Relaxed crystal structures

CsY3Cu2Te6 (C2/m), relaxed in r2SCAN+rVV10:
{"group": "C2/m", "cell": {"a": 18.679, "b": 4.284, "c": 10.7, "beta": 114.96}, "sites": [["Cs", "2a", 0, 0, 0], ["Y", "2c", 0, 0, 0.5], ["Y", "4i", 0.2858, 0, 0.3631], ["Cu", "4i", 0.2698, 0, 0.0778], ["Te", "4i", 0.137, 0, 0.4145], ["Te", "4i", 0.2995, 0, 0.8633], ["Te", "4i", 0.4212, 0, 0.2777]]}

Y2MgTe4 (Imma), relaxed in r2SCAN+rVV10:
{"group": "Imma", "cell": {"a": 8.642, "b": 8.685, "c": 11.899}, "sites": [["Mg", "4a", 0, 0, 0], ["Y", "4b", 0, 0, 0.5], ["Y", "4d", 0.25, 0.25, 0.75], ["Te", "8h", 0, 0.0012, 0.245], ["Te", "8i", 0.2455, 0.25, 0.009]]}
